Relaxed structures: F-43m CuCl(110) on C2221 Y3TaO7(100)

4 cells of CuCl(110) on 1 of Y3TaO7(100), with [1-10] along [001]; the film is strained by −1.5% and −1.8% in the plane and +2.1% along its normal. The learned potential PET-MAD placed the film on the substrate, for up to three pairs of terminations. DFT then relaxed up to 6 Å on each side of the interface, with the rest of the substrate held and the rest of the film rigid, and the same atoms of each slab alone.

The interface (48 Cl, 48 Cu, 70 O, 10 Ta and 30 Y atoms), relaxed in r2SCAN+rVV10:
206
Lattice="7.4245 0 0 0 10.4666 0 0 0 56" pbc="T T F"
O 3.774 9.032 6.948
Y 2.032 7.79 7.191
Y 5.387 7.5 7.305
O 3.511 6.337 7.444
O 0.135 6.504 7.375
O 4.539 3.683 7.954
O 1.843 4.64 8.847
O 5.846 8.801 8.822
Ta 3.817 4.973 8.892
Y 3.717 10.335 8.868
O 1.893 1.14 8.961
Ta 0.07 5.366 9.047
O 5.585 5.987 9.007
O 1.731 8.833 8.963
O 5.502 1.006 9.248
Y 7.42 10.43 9.372
O 7.055 3.767 9.932
Y 1.805 2.714 10.478
O 0.275 6.437 10.527
O 3.564 6.517 10.527
O 3.789 3.909 10.556
Y 5.551 7.633 10.738
Y 5.457 2.421 10.879
Y 1.97 7.976 11.009
O 0.203 1.313 11.216
O 7.219 9.139 11.229
O 3.978 9.224 11.156
O 3.346 1.372 11.426
Y 3.68 5.197 12.482
Ta 0 0 12.713
Ta 3.712 0 12.698
O 5.568 0.704 12.706
O 5.568 3.781 12.706
O 1.856 3.882 12.706
O 5.568 6.585 12.706
O 1.856 6.686 12.706
O 1.856 9.762 12.706
Y 0 5.233 12.901
O 0.308 1.335 14.078
O 7.117 9.132 14.078
O 3.524 1.288 14.229
O 3.9 9.179 14.229
Y 5.622 2.433 14.441
Y 1.802 8.034 14.441
Y 1.91 2.801 14.697
Y 5.515 7.666 14.697
O 7.236 3.945 14.908
O 0.188 6.521 14.908
O 4.02 3.898 15.059
O 3.405 6.568 15.059
Y 3.712 0 16.237
O 5.568 1.351 16.431
O 1.856 1.453 16.431
O 1.856 4.529 16.431
Ta 0 5.233 16.439
Ta 3.712 5.233 16.424
O 5.568 5.938 16.431
O 5.568 9.014 16.431
O 1.856 9.116 16.431
Y 0 0 16.626
O 7.117 3.898 17.804
O 0.308 6.568 17.804
O 3.9 3.945 17.955
O 3.524 6.521 17.955
Y 1.802 2.801 18.166
Y 5.622 7.666 18.166
Y 5.515 2.433 18.422
Y 1.91 8.034 18.422
O 0.188 1.288 18.633
O 7.236 9.179 18.633
O 3.405 1.335 18.785
O 4.02 9.132 18.785
Y 3.712 5.233 19.962
Ta 3.703 -0.001 20.133
O 5.603 6.584 20.145
O 1.83 6.658 20.118
Ta 0.013 0.028 20.165
O 5.575 0.655 20.169
O 1.923 3.842 20.238
O 5.498 3.759 20.222
O 1.849 9.722 20.16
Y 0.036 5.183 20.386
O 0.373 1.373 21.447
O 3.515 1.293 21.647
O 3.928 9.13 21.628
O 7.173 9.211 21.702
Y 1.776 7.969 21.843
Y 5.655 2.381 21.977
Y 5.59 7.64 22.125
O 7.306 3.886 22.323
O 3.475 6.39 22.251
O 0.176 6.483 22.329
Y 1.935 2.72 22.388
O 4.109 3.679 23.016
Y 3.732 10.419 23.526
O 5.66 1.007 23.643
Ta 3.666 5.346 23.766
O 5.566 5.94 23.826
O 1.833 1.141 23.888
O 1.876 4.639 23.922
Ta 7.368 5.029 23.914
O 1.994 8.835 23.882
Y 0.04 10.331 23.916
O 5.284 8.77 24.05
O 6.778 3.756 25.055
O 0.256 6.454 25.268
O 3.556 6.464 25.372
Y 5.742 7.458 25.588
Y 1.774 7.801 25.738
O 7.383 9.149 25.878
Cu 6.736 2.556 26.475
Cl 4.833 1.699 27.318
Cl 1.349 1.913 27.337
Cu 7.157 9.797 27.571
Cl 5.205 7.455 28.246
Cu 3.175 2.915 28.38
Cl 1.22 7.346 28.364
Cu 3.211 8.115 28.859
Cl 6.852 4.185 29.1
Cu 1.447 1.391 29.521
Cu 4.838 1.353 29.552
Cl 3.198 4.83 29.587
Cl 6.861 10.339 29.648
Cl 3.13 10.141 29.867
Cu 0.776 5.698 30.093
Cu 5.559 5.742 30.064
Cu 3.161 3.006 30.919
Cu 6.869 3.915 31.338
Cu 6.919 8.861 31.349
Cu 3.18 8.552 31.499
Cl 5.111 7.314 31.629
Cl 1.211 2.147 31.671
Cl 5.125 2.147 31.67
Cl 1.246 7.303 31.652
Cu 1.321 0.731 33.481
Cu 5.033 0.731 33.481
Cl 3.175 4.595 33.483
Cl 6.887 4.595 33.483
Cu 1.321 5.964 33.481
Cu 5.033 5.964 33.481
Cl 3.175 9.828 33.483
Cl 6.887 9.828 33.483
Cl 1.319 1.978 35.407
Cl 5.031 1.978 35.407
Cu 3.177 3.348 35.406
Cu 6.889 3.348 35.406
Cl 1.319 7.212 35.407
Cl 5.031 7.212 35.407
Cu 3.177 8.581 35.406
Cu 6.889 8.581 35.406
Cu 1.321 0.731 37.331
Cu 5.033 0.731 37.331
Cl 3.175 4.595 37.332
Cl 6.887 4.595 37.332
Cu 1.321 5.964 37.331
Cu 5.033 5.964 37.331
Cl 3.175 9.828 37.332
Cl 6.887 9.828 37.332
Cl 1.319 1.978 39.257
Cl 5.031 1.978 39.257
Cu 3.177 3.348 39.255
Cu 6.889 3.348 39.255
Cl 1.319 7.212 39.257
Cl 5.031 7.212 39.257
Cu 3.177 8.581 39.255
Cu 6.889 8.581 39.255
Cu 1.321 0.731 41.18
Cu 5.033 0.731 41.18
Cl 3.175 4.595 41.182
Cl 6.887 4.595 41.182
Cu 1.321 5.964 41.18
Cu 5.033 5.964 41.18
Cl 3.175 9.828 41.182
Cl 6.887 9.828 41.182
Cl 1.319 1.978 43.106
Cl 5.031 1.978 43.106
Cu 3.177 3.348 43.105
Cu 6.889 3.348 43.105
Cl 1.319 7.212 43.106
Cl 5.031 7.212 43.106
Cu 3.177 8.581 43.105
Cu 6.889 8.581 43.105
Cl 3.173 4.813 44.838
Cl 6.885 4.813 44.838
Cl 3.173 10.046 44.838
Cl 6.885 10.046 44.838
Cu 1.319 0.827 45.398
Cu 5.031 0.827 45.398
Cu 1.319 6.061 45.398
Cu 5.031 6.061 45.398
Cl 1.312 2.5 46.872
Cl 5.024 2.5 46.872
Cl 1.312 7.734 46.872
Cl 5.024 7.734 46.872
Cu 3.168 4.168 46.993
Cu 6.881 4.168 46.993
Cu 3.168 9.401 46.993
Cu 6.881 9.401 46.993
Cu 1.313 0.518 47.972
Cu 5.026 0.518 47.972
Cu 1.313 5.752 47.972
Cu 5.026 5.752 47.972
Cl 3.169 4.981 49.062
Cl 6.881 4.981 49.062
Cl 3.169 10.214 49.062
Cl 6.881 10.214 49.062

The strained slab of F-43m CuCl(110) alone (48 Cl and 48 Cu atoms), relaxed in r2SCAN+rVV10:
96
Lattice="7.4245 0 0 0 10.4666 0 0 0 34.56" pbc="T T F"
Cl 1.32 2.393 6.509
Cl 5.032 2.397 6.51
Cl 1.326 7.629 6.51
Cl 5.037 7.625 6.509
Cu 3.172 3.176 7.603
Cu 6.889 3.177 7.601
Cu 3.184 8.41 7.601
Cu 6.892 8.409 7.601
Cu 1.316 1.622 8.591
Cu 5.031 1.624 8.591
Cu 1.325 6.858 8.591
Cu 5.036 6.855 8.591
Cl 3.18 5.159 8.688
Cl 6.893 5.16 8.688
Cl 3.177 10.393 8.687
Cl 6.889 10.392 8.687
Cu 3.184 3.484 10.178
Cu 6.896 3.482 10.175
Cu 3.186 8.717 10.175
Cu 6.899 8.716 10.176
Cl 1.327 2.213 10.75
Cl 5.04 2.213 10.75
Cl 1.329 7.447 10.75
Cl 5.041 7.447 10.75
Cu 1.331 0.738 12.467
Cu 5.043 0.738 12.467
Cl 3.185 4.602 12.469
Cl 6.897 4.602 12.469
Cu 1.331 5.971 12.467
Cu 5.043 5.971 12.467
Cl 3.185 9.835 12.469
Cl 6.897 9.835 12.469
Cl 1.329 1.985 14.394
Cl 5.041 1.985 14.394
Cu 3.187 3.355 14.392
Cu 6.899 3.355 14.392
Cl 1.329 7.219 14.394
Cl 5.041 7.219 14.394
Cu 3.187 8.588 14.392
Cu 6.899 8.588 14.392
Cu 1.331 0.738 16.317
Cu 5.043 0.738 16.317
Cl 3.185 4.602 16.319
Cl 6.897 4.602 16.319
Cu 1.331 5.971 16.317
Cu 5.043 5.971 16.317
Cl 3.185 9.835 16.319
Cl 6.897 9.835 16.319
Cl 1.329 1.985 18.243
Cl 5.041 1.985 18.243
Cu 3.187 3.355 18.241
Cu 6.899 3.355 18.241
Cl 1.329 7.219 18.243
Cl 5.041 7.219 18.243
Cu 3.187 8.588 18.241
Cu 6.899 8.588 18.241
Cu 1.331 0.738 20.166
Cu 5.043 0.738 20.166
Cl 3.185 4.602 20.168
Cl 6.897 4.602 20.168
Cu 1.331 5.971 20.166
Cu 5.043 5.971 20.166
Cl 3.185 9.835 20.168
Cl 6.897 9.835 20.168
Cl 1.329 1.985 22.093
Cl 5.041 1.985 22.093
Cu 3.187 3.355 22.091
Cu 6.899 3.355 22.091
Cl 1.329 7.219 22.093
Cl 5.041 7.219 22.093
Cu 3.187 8.588 22.091
Cu 6.899 8.588 22.091
Cl 3.183 4.82 23.824
Cl 6.895 4.82 23.824
Cl 3.183 10.053 23.824
Cl 6.895 10.053 23.824
Cu 1.329 0.835 24.384
Cu 5.041 0.835 24.384
Cu 1.329 6.068 24.384
Cu 5.041 6.068 24.384
Cl 1.322 2.507 25.859
Cl 5.034 2.507 25.859
Cl 1.322 7.741 25.859
Cl 5.034 7.741 25.859
Cu 3.178 4.175 25.979
Cu 6.891 4.175 25.979
Cu 3.178 9.408 25.979
Cu 6.891 9.408 25.979
Cu 1.323 0.525 26.958
Cu 5.036 0.525 26.958
Cu 1.323 5.758 26.958
Cu 5.036 5.758 26.958
Cl 3.179 4.988 28.049
Cl 6.891 4.988 28.049
Cl 3.179 10.221 28.049
Cl 6.891 10.221 28.049

The interface (48 Cl, 48 Cu, 70 O, 10 Ta and 30 Y atoms), relaxed in r2SCAN+rVV10:
206
Lattice="7.4245 0 0 0 10.4666 0 0 0 56" pbc="T T F"
O 0.417 5.603 7.212
Y 1.812 3.133 7.421
O 3.75 4.046 7.498
Y 1.044 7.568 7.81
O 2.958 6.765 7.965
O 7.15 3.183 8.212
O 2.068 1.515 8.715
O 5.77 9.064 8.821
Ta 7.237 4.912 8.906
Ta 3.646 5.288 8.905
O 5.526 5.796 8.982
O 1.766 9.24 9.043
O 1.81 4.463 9.158
Y 3.766 0.016 9.317
O 5.46 1.238 9.308
Y 7.321 0.11 9.368
O 0.405 6.81 9.739
O 3.897 3.983 10.52
Y 5.637 7.655 10.485
O 3.588 6.558 10.598
Y 1.845 2.888 10.788
O 7.236 4.234 10.769
Y 5.592 2.62 10.944
Y 1.927 7.981 10.987
O 0.251 1.337 11.232
O 4.019 9.201 11.243
O 7.19 9.177 11.248
O 3.355 1.291 11.337
Y 3.761 5.263 12.509
Ta 3.712 0 12.738
O 5.568 0.704 12.745
O 5.568 3.781 12.745
O 1.856 3.882 12.745
O 5.568 6.585 12.745
O 1.856 6.686 12.745
O 1.856 9.762 12.745
Ta 0 0 12.753
Y 0 5.233 12.94
O 0.308 1.335 14.117
O 7.117 9.132 14.117
O 3.524 1.288 14.269
O 3.9 9.179 14.269
Y 5.622 2.433 14.48
Y 1.802 8.034 14.48
Y 1.91 2.801 14.736
Y 5.515 7.666 14.736
O 7.236 3.945 14.947
O 0.188 6.521 14.947
O 4.02 3.898 15.098
O 3.405 6.568 15.098
Y 3.712 0 16.276
O 5.568 1.351 16.471
O 1.856 1.453 16.471
O 1.856 4.529 16.471
Ta 0 5.233 16.478
Ta 3.712 5.233 16.463
O 5.568 5.938 16.471
O 5.568 9.014 16.471
O 1.856 9.116 16.471
Y 0 0 16.666
O 7.117 3.898 17.843
O 0.308 6.568 17.843
O 3.9 3.945 17.994
O 3.524 6.521 17.994
Y 1.802 2.801 18.206
Y 5.622 7.666 18.206
Y 5.515 2.433 18.462
Y 1.91 8.034 18.462
O 0.188 1.288 18.673
O 7.236 9.179 18.673
O 3.405 1.335 18.824
O 4.02 9.132 18.824
Y 3.712 5.233 20.002
O 1.85 6.641 20.138
Ta 0.008 0.01 20.181
Ta 3.715 0.011 20.175
O 5.574 0.719 20.198
O 1.853 3.832 20.216
O 5.59 3.769 20.173
O 5.598 6.587 20.174
O 1.855 9.756 20.207
Y 0.024 5.201 20.354
O 0.295 1.305 21.631
O 7.098 9.204 21.623
O 3.481 1.301 21.702
O 3.975 9.195 21.689
Y 5.583 2.489 21.925
Y 1.882 7.941 21.914
Y 5.545 7.649 22.162
Y 1.894 2.833 22.359
O 3.972 3.942 22.41
O 7.239 3.976 22.352
O 0.198 6.542 22.357
O 3.539 6.557 22.397
Y 3.583 10.448 23.582
Y 0.119 10.461 23.618
O 1.823 9.143 23.688
O 1.897 4.797 23.818
O 5.606 6.019 23.838
O 5.558 1.306 23.917
Ta 3.767 5.236 23.853
Ta 0.045 5.267 23.89
O 1.841 1.343 23.973
O 5.517 8.917 24.108
O 7.097 3.753 24.997
O 4.174 3.815 25.112
O 0.12 6.499 25.451
O 3.676 6.506 25.471
Y 5.597 7.486 25.61
Y 5.648 2.508 25.705
Cu 3.035 5.181 26.608
Cu 0.61 5.149 26.728
Cl 6.737 10.338 26.677
Cl 2.971 9.443 26.862
Cl 2.014 3.47 27.43
Cu 1.235 0.041 27.916
Cl 5.979 4.404 27.852
Cu 3.696 0.294 28.408
Cl 4.261 6.964 29.141
Cl 0.774 7.067 29.106
Cu 2.577 8.619 29.096
Cl 4.518 1.918 29.525
Cu 6.888 3.161 29.453
Cu 1.996 3.873 29.535
Cl 0.74 1.356 29.666
Cu 6.249 7.527 30.042
Cu 0.523 5.697 30.89
Cu 4.096 0.342 31.016
Cu 4.603 5.841 31.064
Cl 2.461 9.297 31.325
Cl 5.995 9.386 31.343
Cl 6.243 4.253 31.437
Cl 2.56 4.442 31.521
Cu 0.517 10.463 31.546
Cl 0.637 1.495 33.234
Cl 4.349 1.495 33.234
Cu 2.495 2.865 33.232
Cu 6.207 2.865 33.232
Cl 0.637 6.728 33.234
Cl 4.349 6.728 33.234
Cu 2.495 8.098 33.232
Cu 6.207 8.098 33.232
Cu 0.639 0.248 35.157
Cu 4.351 0.248 35.157
Cl 2.493 4.112 35.159
Cl 6.205 4.112 35.159
Cu 0.639 5.481 35.157
Cu 4.351 5.481 35.157
Cl 2.493 9.345 35.159
Cl 6.205 9.345 35.159
Cl 0.637 1.495 37.083
Cl 4.349 1.495 37.083
Cu 2.495 2.865 37.082
Cu 6.207 2.865 37.082
Cl 0.637 6.728 37.083
Cl 4.349 6.728 37.083
Cu 2.495 8.098 37.082
Cu 6.207 8.098 37.082
Cu 0.639 0.248 39.006
Cu 4.351 0.248 39.006
Cl 2.493 4.112 39.008
Cl 6.205 4.112 39.008
Cu 0.639 5.481 39.006
Cu 4.351 5.481 39.006
Cl 2.493 9.345 39.008
Cl 6.205 9.345 39.008
Cl 0.637 1.495 40.933
Cl 4.349 1.495 40.933
Cu 2.495 2.865 40.931
Cu 6.207 2.865 40.931
Cl 0.637 6.728 40.933
Cl 4.349 6.728 40.933
Cu 2.495 8.098 40.931
Cu 6.207 8.098 40.931
Cu 0.639 0.248 42.856
Cu 4.351 0.248 42.856
Cl 2.493 4.112 42.857
Cl 6.205 4.112 42.857
Cu 0.639 5.481 42.856
Cu 4.351 5.481 42.856
Cl 2.493 9.345 42.857
Cl 6.205 9.345 42.857
Cl 0.635 1.713 44.589
Cl 4.347 1.713 44.589
Cl 0.635 6.946 44.589
Cl 4.347 6.946 44.589
Cu 2.493 2.961 45.149
Cu 6.205 2.961 45.149
Cu 2.493 8.194 45.149
Cu 6.205 8.194 45.149
Cl 2.486 4.634 46.623
Cl 6.198 4.634 46.623
Cl 2.486 9.867 46.623
Cl 6.198 9.867 46.623
Cu 0.63 1.068 46.744
Cu 4.343 1.068 46.744
Cu 0.63 6.301 46.744
Cu 4.343 6.301 46.744
Cu 2.488 2.651 47.723
Cu 6.2 2.651 47.723
Cu 2.488 7.885 47.723
Cu 6.2 7.885 47.723
Cl 0.631 1.881 48.813
Cl 4.343 1.881 48.813
Cl 0.631 7.114 48.813
Cl 4.343 7.114 48.813
